Relaxed structures: I41/amd ScPO4(110) on Pm-3m SrTiO3(100)

3 cells of ScPO4(110) on 5 of SrTiO3(100), with [001] along [011]; the film is strained by −0.9% and −4.8% in the plane and +3.5% along its normal. The learned potential PET-MAD placed the film on the substrate, for up to three pairs of terminations. DFT then relaxed up to 6 Å on each side of the interface, with the rest of the substrate held and the rest of the film rigid, and the same atoms of each slab alone.

The interface (171 O, 24 P, 24 Sc, 25 Sr and 25 Ti atoms), relaxed in r2SCAN+rVV10:
269
Lattice="3.902 3.902 0 -11.7059 7.804 0 0 0 51.84" pbc="T T F"
O -1.954 1.948 6.773
O 1.948 1.948 6.773
O -5.856 5.85 6.773
O -1.954 5.85 6.773
O -5.856 9.752 6.773
Sr -3.898 3.904 6.982
Sr 0.004 3.904 6.982
Sr -11.702 7.806 6.982
Sr -7.8 7.806 6.982
Sr -3.898 7.806 6.982
O -0.001 1.949 8.719
Ti -1.95 1.952 8.674
Ti 1.952 1.952 8.674
O -1.952 3.9 8.718
O 1.95 3.9 8.718
O -7.805 5.851 8.719
Ti -5.852 5.854 8.674
O -3.903 5.851 8.719
Ti -1.95 5.854 8.674
O -0.001 5.851 8.719
O -9.756 7.802 8.718
O -5.854 7.802 8.718
O -1.952 7.802 8.718
O -7.805 9.753 8.719
Ti -5.852 9.756 8.674
Sr 0.002 0.001 10.727
O -1.952 1.949 10.685
O 1.95 1.949 10.685
Sr -3.9 3.903 10.727
Sr 0.002 3.903 10.727
O -5.854 5.851 10.685
O -1.952 5.851 10.685
Sr -7.802 7.805 10.727
Sr -3.9 7.805 10.727
O -5.854 9.753 10.685
Ti -1.951 1.951 12.62
O 0 1.951 12.62
Ti 1.951 1.951 12.62
O -5.853 3.902 12.62
O -1.951 3.902 12.62
O 1.951 3.902 12.62
O -7.804 5.853 12.62
Ti -5.853 5.853 12.62
O -3.902 5.853 12.62
Ti -1.951 5.853 12.62
O 0 5.853 12.62
O -9.755 7.804 12.62
O -5.853 7.804 12.62
O -7.804 9.755 12.62
Ti -5.853 9.755 12.62
Sr 0 0 14.571
O -1.951 1.951 14.571
O 1.951 1.951 14.571
Sr -3.902 3.902 14.571
Sr 0 3.902 14.571
O -5.853 5.853 14.571
O -1.951 5.853 14.571
Sr -7.804 7.804 14.571
Sr -3.902 7.804 14.571
O -5.853 9.755 14.571
Ti -1.951 1.951 16.522
O 0 1.951 16.522
Ti 1.951 1.951 16.522
O -5.853 3.902 16.522
O -1.951 3.902 16.522
O 1.951 3.902 16.522
O -7.804 5.853 16.522
Ti -5.853 5.853 16.522
O -3.902 5.853 16.522
Ti -1.951 5.853 16.522
O 0 5.853 16.522
O -9.755 7.804 16.522
O -5.853 7.804 16.522
O -7.804 9.755 16.522
Ti -5.853 9.755 16.522
Sr 0 0 18.473
O -1.951 1.951 18.473
O 1.951 1.951 18.473
Sr -3.902 3.902 18.473
Sr 0 3.902 18.473
O -5.853 5.853 18.473
O -1.951 5.853 18.473
Sr -7.804 7.804 18.473
Sr -3.902 7.804 18.473
O -5.853 9.755 18.473
O -3.904 5.836 20.298
O -0.02 1.906 20.423
Ti 1.938 1.947 20.426
Ti -1.947 1.963 20.4
O -5.863 3.912 20.424
O -1.938 3.874 20.421
O 1.917 3.861 20.432
Ti -5.848 5.875 20.402
Ti -1.974 5.876 20.422
O -0.025 5.855 20.439
O -9.739 7.797 20.366
O -5.854 7.831 20.413
O -7.816 9.762 20.448
Ti -5.876 9.78 20.436
O -7.78 5.857 20.469
O -2.015 1.851 22.348
Sr -3.89 3.919 22.257
O -2.171 5.848 22.342
Sr -3.942 7.849 22.329
Sr 0.043 3.921 22.395
Sr 3.855 3.909 22.433
O -5.62 5.952 22.356
Sr -7.856 7.812 22.369
O -9.82 9.6 22.422
O -5.846 9.855 22.395
O -5.759 3.924 23.898
O -1.954 3.917 23.956
O -7.795 9.674 24.044
O -7.786 5.857 24.069
O -0.033 1.883 24.239
Ti -1.932 2.148 24.204
Ti -6.058 5.825 24.21
Ti 1.892 2.059 24.347
O 1.965 3.82 24.285
Ti -1.831 5.973 24.26
O -5.748 7.713 24.349
Ti -6.009 9.683 24.342
O 0.007 5.786 24.413
O -9.726 7.646 24.899
O -3.134 5.981 25.496
O -5.537 5.165 26.109
O -2.192 2.687 26.249
O -9.093 9.649 26.348
O -6.476 9.668 26.384
O 0.278 3.313 26.546
O -4.034 8.508 26.57
Sc -4.277 6.526 27.1
Sc -9.675 7.693 27.079
P -1.068 3.141 27.217
P -6.571 4.754 27.197
P -7.792 9.716 27.157
Sc 0.784 5.116 27.416
O -1.256 4.524 27.889
O -2.395 7.294 27.885
O -7.698 11.059 27.904
O -7.868 8.461 28.022
O -1.214 2.001 28.236
O -6.363 5.889 28.179
O -3.866 2.637 28.742
O -3.722 5.183 28.702
O -8.975 6.458 28.764
O -10.379 9.115 28.781
O 1.459 3.867 28.887
O -5.131 7.806 28.867
P -3.797 3.929 29.574
Sc -1.874 5.901 29.565
Sc -7.061 7.174 29.636
P -5.111 9.109 29.641
Sc -0.514 0.617 29.669
P 1.42 2.546 29.664
O -5.066 3.853 30.417
O -2.527 3.997 30.415
O -7.772 5.324 30.53
O -6.4 9.061 30.469
O -8.985 10.43 30.453
O 0.191 2.484 30.557
O -1.873 1.377 31.192
O -0.505 5.136 31.162
O -5.723 6.432 31.202
O -3.185 6.582 31.165
O -10.924 7.732 31.195
O -8.397 7.887 31.179
Sc -1.198 3.256 32.03
Sc -6.401 4.557 32.03
P 0.755 5.206 32.03
P -4.448 6.507 32.03
P -9.651 7.808 32.03
Sc -7.701 9.76 32.03
O -3.086 2.569 32.877
O 0.693 3.94 32.874
O -4.51 5.24 32.874
O -9.712 6.541 32.874
O -4.386 7.772 32.877
O -9.589 9.072 32.877
O -0.481 1.918 33.584
O -1.91 4.591 33.589
O -7.113 5.891 33.589
O -1.782 7.121 33.584
O -6.985 8.421 33.584
O -8.413 11.094 33.589
P -0.547 0.655 34.433
Sc 1.405 2.606 34.432
Sc -3.798 3.907 34.432
P -1.848 5.857 34.433
P -7.051 7.158 34.433
Sc -5.099 9.11 34.432
O 2.086 4.5 35.275
O -3.117 5.801 35.275
O -0.581 5.917 35.278
O -8.32 7.101 35.275
O -5.783 7.218 35.278
O -10.986 8.518 35.278
O -2.464 3.196 35.991
O 0.071 3.317 35.991
O -5.132 4.618 35.991
O -3.765 8.399 35.991
O -8.967 9.699 35.991
O -6.433 9.82 35.991
P -1.196 3.255 36.835
P -6.399 4.556 36.835
Sc 0.753 5.207 36.836
Sc -4.45 6.508 36.836
Sc -9.652 7.809 36.836
P -7.7 9.758 36.835
O -1.258 1.989 37.679
O -1.135 4.52 37.682
O -6.337 5.821 37.682
O -2.559 7.191 37.679
O -7.761 8.492 37.679
O -7.638 11.024 37.682
O -3.861 2.64 38.394
O 1.47 3.869 38.389
O -3.733 5.17 38.389
O -8.936 6.47 38.389
O -5.162 7.842 38.394
O -10.364 9.143 38.394
Sc -0.546 0.655 39.237
P 1.404 2.606 39.238
P -3.799 3.906 39.238
Sc -1.847 5.858 39.237
Sc -7.05 7.159 39.237
P -5.1 9.109 39.238
O 0.14 2.533 40.09
O 2.666 2.68 40.093
O -5.062 3.834 40.09
O -2.537 3.981 40.093
O -7.739 5.282 40.093
O -6.363 9.037 40.09
O -1.881 1.392 40.782
O -0.513 5.121 40.781
O -5.715 6.421 40.781
O -3.182 6.595 40.782
O -10.918 7.722 40.781
O -8.384 7.895 40.782
P 0.754 5.207 41.615
P -4.449 6.507 41.615
P -9.651 7.808 41.615
Sc -1.198 3.257 41.678
Sc -6.401 4.558 41.678
Sc -7.701 9.761 41.678
O -3.115 2.578 42.457
O 0.72 3.932 42.456
O -4.482 5.233 42.456
O -9.685 6.533 42.456
O -4.416 7.781 42.457
O -9.618 9.082 42.457
O -0.596 1.936 43.284
O -1.799 4.579 43.282
O -7.002 5.88 43.282
O -1.897 7.138 43.284
O -7.1 8.439 43.284
O -8.302 11.083 43.282
Sc 1.405 2.605 43.916
Sc -3.798 3.905 43.916
Sc -5.099 9.108 43.916
P -0.547 0.655 44.184
P -1.848 5.858 44.184
P -7.05 7.159 44.184
O 0.725 0.948 44.98
O 2.086 4.261 44.984
O -3.116 5.562 44.984
O -0.576 6.15 44.98
O -8.319 6.862 44.984
O -5.779 7.451 44.98

The strained slab of I41/amd ScPO4(110) alone (96 O, 24 P and 24 Sc atoms), relaxed in r2SCAN+rVV10:
144
Lattice="3.902 3.902 0 -11.7059 7.804 0 0 0 32" pbc="T T F"
O -2.609 2.959 6.657
O -0.063 3.543 6.66
O -5.266 4.843 6.66
O -3.909 8.162 6.657
O -9.112 9.462 6.657
O -6.566 10.046 6.66
P -1.337 3.252 7.454
P -6.54 4.553 7.454
P -7.84 9.755 7.454
Sc 0.614 5.203 7.711
Sc -4.589 6.504 7.711
Sc -9.791 7.804 7.711
O -1.388 4.533 8.349
O -6.591 5.834 8.349
O -7.891 11.037 8.349
O -1.288 1.973 8.354
O -2.589 7.176 8.353
O -7.792 8.476 8.353
O 1.224 1.325 9.182
O 1.303 3.879 9.183
O -3.9 5.18 9.183
O -9.102 6.48 9.183
O -0.076 6.528 9.182
O -5.279 7.828 9.182
Sc -0.687 0.651 9.967
P 1.264 2.602 10.02
P -3.939 3.902 10.02
Sc -1.987 5.854 9.967
Sc -7.19 7.154 9.967
P -5.239 9.105 10.02
O -0.004 2.519 10.855
O 2.533 2.684 10.854
O -5.207 3.819 10.855
O -2.669 3.985 10.853
O -7.872 5.286 10.854
O -6.507 9.022 10.855
O -2.023 1.376 11.544
O -0.65 5.128 11.545
O -5.853 6.428 11.545
O -3.324 6.579 11.544
O -11.055 7.729 11.545
O -8.527 7.88 11.544
Sc -1.338 3.252 12.397
Sc -6.541 4.553 12.397
P 0.615 5.202 12.397
P -4.588 6.503 12.397
P -9.791 7.803 12.397
Sc -7.841 9.756 12.397
O -3.226 2.565 13.244
O 0.553 3.936 13.241
O -4.65 5.236 13.241
O -4.526 7.768 13.244
O -9.729 9.069 13.244
O -5.95 10.439 13.241
O -0.621 1.914 13.951
O 3.152 3.286 13.956
O -2.05 4.587 13.956
O -7.253 5.887 13.956
O -1.922 7.117 13.951
O -7.125 8.417 13.951
P -0.687 0.651 14.8
Sc 1.265 2.602 14.799
Sc -3.938 3.903 14.799
P -1.988 5.853 14.8
P -7.191 7.154 14.8
Sc -5.239 9.106 14.799
O 0.58 0.711 15.645
O 1.946 4.496 15.642
O -3.257 5.797 15.642
O -0.721 5.913 15.645
O -8.46 7.097 15.642
O -5.923 7.214 15.645
O -2.604 3.192 16.358
O -0.069 3.313 16.358
O -5.272 4.614 16.358
O -3.905 8.395 16.358
O -9.107 9.695 16.358
O -6.573 9.816 16.358
P -1.336 3.251 17.202
P -6.539 4.552 17.202
Sc 0.613 5.204 17.203
Sc -4.59 6.504 17.203
Sc -9.792 7.805 17.203
P -7.84 9.755 17.202
O -1.398 1.985 18.046
O -1.275 4.516 18.049
O -6.477 5.817 18.049
O -2.699 7.187 18.046
O -7.901 8.488 18.046
O -7.778 11.02 18.049
O 1.202 1.335 18.761
O 1.33 3.865 18.756
O -3.873 5.166 18.756
O -9.076 6.466 18.756
O -0.099 6.538 18.761
O -5.302 7.838 18.761
Sc -0.686 0.651 19.604
P 1.264 2.602 19.605
P -3.939 3.902 19.605
Sc -1.987 5.854 19.604
Sc -7.19 7.155 19.604
P -5.24 9.105 19.605
O 0 2.529 20.457
O 2.526 2.676 20.46
O -5.202 3.83 20.457
O -2.677 3.977 20.46
O -7.88 5.278 20.46
O -6.503 9.033 20.457
O -2.021 1.388 21.149
O -0.653 5.117 21.148
O -5.855 6.417 21.148
O -3.322 6.591 21.149
O -11.058 7.718 21.148
O -8.524 7.891 21.149
Sc -1.338 3.253 22.046
Sc -6.541 4.554 22.046
P 0.614 5.203 21.982
P -4.588 6.503 21.982
P -9.791 7.804 21.982
Sc -7.841 9.757 22.046
O -3.255 2.574 22.824
O 0.58 3.928 22.823
O -4.622 5.229 22.823
O -4.556 7.777 22.824
O -9.758 9.078 22.824
O -5.923 10.431 22.823
O 3.264 3.275 23.649
O -1.939 4.575 23.649
O -7.142 5.876 23.649
O -0.736 1.932 23.651
O -2.037 7.134 23.651
O -7.24 8.435 23.651
Sc 1.264 2.601 24.283
Sc -3.938 3.901 24.283
Sc -5.239 9.104 24.283
P -0.687 0.651 24.551
P -1.988 5.854 24.551
P -7.19 7.155 24.551
O 0.585 0.944 25.347
O -0.716 6.146 25.347
O -5.919 7.447 25.347
O 1.946 4.257 25.351
O -3.256 5.558 25.351
O -8.459 6.858 25.351

The interface (171 O, 24 P, 24 Sc, 25 Sr and 25 Ti atoms), relaxed in r2SCAN+rVV10:
269
Lattice="3.902 3.902 0 -11.7059 7.804 0 0 0 51.84" pbc="T T F"
O 0.046 1.979 6.534
O -5.815 3.936 6.528
O -1.913 3.936 6.528
O 1.989 3.936 6.528
O -7.758 5.881 6.534
O -3.856 5.881 6.534
O 0.046 5.881 6.534
O -9.717 7.838 6.528
O -5.815 7.838 6.528
O -7.758 9.783 6.534
Ti -2.012 1.905 6.622
Ti 1.89 1.905 6.622
Ti -5.914 5.807 6.622
Ti -2.012 5.807 6.622
Ti -5.914 9.709 6.622
Sr -3.937 3.886 8.362
Sr -0.035 3.886 8.362
Sr 3.867 3.886 8.362
Sr -7.839 7.788 8.362
Sr -3.937 7.788 8.362
O -1.932 1.957 8.462
O -5.834 5.859 8.462
O -1.932 5.859 8.462
O -9.736 9.761 8.462
O -5.834 9.761 8.462
Ti -1.994 1.948 10.43
Ti 1.908 1.948 10.43
O 0.022 1.952 10.412
O -5.825 3.902 10.413
O -1.923 3.903 10.413
O 1.979 3.903 10.413
Ti -5.896 5.85 10.43
Ti -1.994 5.85 10.43
O -7.782 5.854 10.412
O -3.88 5.854 10.412
O 0.022 5.854 10.412
O -9.727 7.804 10.413
O -5.825 7.804 10.413
O -7.782 9.755 10.412
Ti -5.896 9.752 10.43
Sr 0 0 12.352
O -1.951 1.951 12.352
O 1.951 1.951 12.352
Sr -3.902 3.902 12.352
Sr 0 3.902 12.352
O -5.853 5.853 12.352
O -1.951 5.853 12.352
Sr -7.804 7.804 12.352
Sr -3.902 7.804 12.352
O -5.853 9.755 12.352
Ti -1.951 1.951 14.303
O 0 1.951 14.303
Ti 1.951 1.951 14.303
O -5.853 3.902 14.303
O -1.951 3.902 14.303
O 1.951 3.902 14.303
O -7.804 5.853 14.303
Ti -5.853 5.853 14.303
O -3.902 5.853 14.303
Ti -1.951 5.853 14.303
O 0 5.853 14.303
O -9.755 7.804 14.303
O -5.853 7.804 14.303
O -7.804 9.755 14.303
Ti -5.853 9.755 14.303
Sr 0 0 16.254
O -1.951 1.951 16.254
O 1.951 1.951 16.254
Sr -3.902 3.902 16.254
Sr 0 3.902 16.254
O -5.853 5.853 16.254
O -1.951 5.853 16.254
Sr -7.804 7.804 16.254
Sr -3.902 7.804 16.254
O -5.853 9.755 16.254
Ti -1.951 1.951 18.205
O 0 1.951 18.205
Ti 1.951 1.951 18.205
O -5.853 3.902 18.205
O -1.951 3.902 18.205
O 1.951 3.902 18.205
O -7.804 5.853 18.205
Ti -5.853 5.853 18.205
O -3.902 5.853 18.205
Ti -1.951 5.853 18.205
O 0 5.853 18.205
O -9.755 7.804 18.205
O -5.853 7.804 18.205
O -7.804 9.755 18.205
Ti -5.853 9.755 18.205
O -1.925 1.93 20.135
Sr -3.902 3.901 20.086
Sr 0.015 3.896 20.102
O -5.876 5.866 20.138
O -1.951 5.854 20.109
Sr -11.695 7.798 20.132
Sr -7.812 7.807 20.133
Sr -3.916 7.807 20.105
O -9.739 9.747 20.172
O -5.866 9.761 20.173
O -1.937 3.908 22.009
O -1.963 7.786 22.028
Ti -1.933 1.967 22.129
O 0.015 1.957 22.127
O 1.969 3.92 22.143
O -7.815 5.839 22.129
Ti -5.867 5.83 22.136
O -3.911 5.835 22.06
Ti -1.95 5.847 22.098
O 0.012 5.862 22.055
O -5.865 7.779 22.145
O -9.753 7.801 22.209
Ti -5.86 9.742 22.212
Ti -9.744 9.763 22.211
O -7.802 9.751 22.171
Sr -3.894 3.891 23.774
Sr -0.024 3.971 23.828
Sr -3.874 7.726 23.835
Sr -0.018 0.051 23.928
Sr -7.783 7.749 23.927
O -1.972 2.102 24.036
O -5.829 5.699 24.041
O -1.948 5.823 23.98
O 1.939 2.027 24.125
O -5.837 9.673 24.126
O -0.373 4.658 26.437
O -3.498 7.034 26.457
O -11.022 7.532 26.537
O -8.459 8.065 26.539
O -1.742 1.298 26.77
O -6.029 6.494 26.777
P -9.742 7.801 27.331
P 0.774 5.069 27.377
P -4.649 6.634 27.395
Sc -1.239 3.143 27.595
Sc -6.543 4.661 27.617
Sc -7.791 9.752 27.583
O -3.291 2.567 28.056
O -4.497 5.248 28.104
O -9.698 6.519 28.221
O -9.787 9.084 28.219
O 0.648 3.93 28.43
O -4.529 7.784 28.435
O -2.005 4.573 28.981
O -1.872 7.125 28.986
O 3.221 3.264 29.082
O -7.099 8.436 29.085
O -0.61 1.923 29.157
O -7.172 5.879 29.166
Sc -3.888 3.899 29.798
P -1.936 5.848 29.833
P -0.63 0.62 29.949
Sc 1.317 2.578 29.908
Sc -5.197 9.127 29.913
P -7.15 7.182 29.956
O -3.207 5.777 30.674
O -0.658 5.918 30.664
O 0.657 0.697 30.756
O 2.028 4.428 30.814
O -8.438 7.105 30.76
O -5.906 7.274 30.818
O -2.547 3.172 31.433
O -5.232 4.625 31.432
O -0.014 3.32 31.464
O -3.863 8.38 31.465
O -9.053 9.673 31.451
O -6.529 9.832 31.451
P -1.288 3.248 32.301
P -6.49 4.549 32.301
Sc 0.662 5.201 32.301
Sc -4.541 6.501 32.301
Sc -9.744 7.802 32.301
P -7.791 9.752 32.301
O -1.349 1.982 33.145
O -1.226 4.513 33.148
O -6.429 5.814 33.148
O -2.65 7.184 33.145
O -7.853 8.485 33.145
O -7.729 11.017 33.148
O 1.25 1.332 33.86
O 1.378 3.862 33.855
O -3.824 5.163 33.855
O -9.027 6.463 33.855
O -0.05 6.535 33.86
O -5.253 7.835 33.86
Sc -0.638 0.648 34.703
P 1.312 2.599 34.704
P -3.89 3.899 34.704
Sc -1.938 5.851 34.703
Sc -7.141 7.152 34.703
P -5.191 9.102 34.704
O 0.043 2.542 35.546
O 2.58 2.658 35.549
O -5.159 3.842 35.546
O -2.623 3.959 35.549
O -7.826 5.26 35.549
O -6.46 9.045 35.546
O -1.972 1.359 36.262
O -0.604 5.14 36.262
O -5.807 6.441 36.262
O -3.272 6.562 36.262
O -11.01 7.741 36.262
O -8.475 7.862 36.262
Sc -1.289 3.249 37.106
Sc -6.492 4.55 37.106
P 0.663 5.199 37.106
P -4.539 6.5 37.106
P -9.742 7.801 37.106
Sc -7.793 9.753 37.106
O -3.177 2.562 37.953
O 0.602 3.933 37.95
O -4.601 5.233 37.95
O -4.478 7.765 37.953
O -9.68 9.066 37.953
O -5.902 10.436 37.95
O -0.573 1.911 38.66
O 3.201 3.283 38.665
O -2.001 4.584 38.665
O -7.204 5.884 38.665
O -1.873 7.114 38.66
O -7.076 8.414 38.66
P -0.639 0.648 39.509
Sc 1.313 2.599 39.508
Sc -3.889 3.9 39.508
P -1.939 5.85 39.509
P -7.142 7.151 39.509
Sc -5.19 9.103 39.508
O 0.624 0.722 40.364
O 2 4.477 40.361
O -3.203 5.778 40.361
O -0.677 5.925 40.364
O -8.405 7.079 40.361
O -5.88 7.226 40.364
O -2.555 3.163 41.052
O -0.021 3.336 41.053
O -5.224 4.637 41.053
O -3.856 8.365 41.052
O -9.058 9.666 41.052
O -6.524 9.839 41.053
P -1.288 3.249 41.886
P -6.491 4.549 41.886
Sc 0.662 5.201 41.95
Sc -4.541 6.502 41.95
Sc -9.744 7.803 41.95
P -7.791 9.752 41.886
O -1.322 1.974 42.727
O -1.255 4.522 42.728
O -6.458 5.823 42.728
O -2.623 7.177 42.727
O -7.825 8.477 42.727
O -7.759 11.026 42.728
O -3.841 2.621 43.553
O 1.263 3.88 43.556
O -3.939 5.18 43.556
O -9.142 6.481 43.556
O -5.142 7.824 43.553
O -10.344 9.125 43.553
Sc -0.638 0.647 44.187
Sc -1.938 5.85 44.187
Sc -7.141 7.15 44.187
P 1.313 2.599 44.455
P -3.89 3.9 44.455
P -5.191 9.103 44.455
O 0.044 2.303 45.255
O 2.584 2.892 45.251
O -5.159 3.604 45.255
O -2.618 4.192 45.251
O -7.821 5.493 45.251
O -6.459 8.806 45.255
